Relaxed crystal structures

Pb2MgO3 (Pnma), relaxed in r2SCAN:
{"group": "Pnma", "cell": {"a": 6.428, "b": 3.663, "c": 17.375}, "sites": [["Mg", "4c", 0.2233, 0.25, 0.1644], ["Pb", "4c", 0.2596, 0.25, 0.507], ["Pb", "4c", 0.3388, 0.25, 0.8209], ["O", "4c", 0.0396, 0.25, 0.256], ["O", "4c", 0.0838, 0.25, 0.0576], ["O", "4c", 0.1706, 0.25, 0.6403]]}

CaPb2O3 (Pnma), relaxed in r2SCAN:
{"group": "Pnma", "cell": {"a": 6.656, "b": 3.774, "c": 18.696}, "sites": [["Ca", "4c", 0.2208, 0.25, 0.1665], ["Pb", "4c", 0.2672, 0.25, 0.5048], ["Pb", "4c", 0.3441, 0.25, 0.8326], ["O", "4c", 0.0461, 0.25, 0.2723], ["O", "4c", 0.085, 0.25, 0.0508], ["O", "4c", 0.1466, 0.25, 0.6248]]}

CaSn2O3 (Pnma), relaxed in r2SCAN:
{"group": "Pnma", "cell": {"a": 6.319, "b": 3.668, "c": 18.221}, "sites": [["Ca", "4c", 0.1864, 0.25, 0.168], ["Sn", "4c", 0.2675, 0.25, 0.5038], ["Sn", "4c", 0.3595, 0.25, 0.8433], ["O", "4c", 0.0438, 0.25, 0.2844], ["O", "4c", 0.0878, 0.25, 0.0435], ["O", "4c", 0.1657, 0.25, 0.6202]]}

MgGe2O3 (Pnma), relaxed in r2SCAN:
{"group": "Pnma", "cell": {"a": 6.184, "b": 3.329, "c": 15.848}, "sites": [["Mg", "4c", 0.2362, 0.25, 0.17], ["Ge", "4c", 0.2813, 0.25, 0.5008], ["Ge", "4c", 0.3566, 0.25, 0.8422], ["O", "4c", 0.0627, 0.25, 0.2739], ["O", "4c", 0.0865, 0.25, 0.0507], ["O", "4c", 0.1464, 0.25, 0.6249]]}

CaGe2O3 (Pnma), relaxed in r2SCAN:
{"group": "Pnma", "cell": {"a": 5.804, "b": 3.307, "c": 18.892}, "sites": [["Ca", "4c", 0.1477, 0.25, 0.1655], ["Ge", "4c", 0.2652, 0.25, 0.5084], ["Ge", "4c", 0.3658, 0.25, 0.839], ["O", "4c", 0.0496, 0.25, 0.2845], ["O", "4c", 0.0795, 0.25, 0.0442], ["O", "4c", 0.1469, 0.25, 0.62]]}

SrSn2O3 (Pnma), relaxed in r2SCAN:
{"group": "Pnma", "cell": {"a": 6.333, "b": 3.708, "c": 19.12}, "sites": [["Sr", "4c", 0.1583, 0.25, 0.168], ["Sn", "4c", 0.2682, 0.25, 0.5036], ["Sn", "4c", 0.3666, 0.25, 0.8491], ["O", "4c", 0.0459, 0.25, 0.2929], ["O", "4c", 0.0887, 0.25, 0.0394], ["O", "4c", 0.1675, 0.25, 0.6147]]}
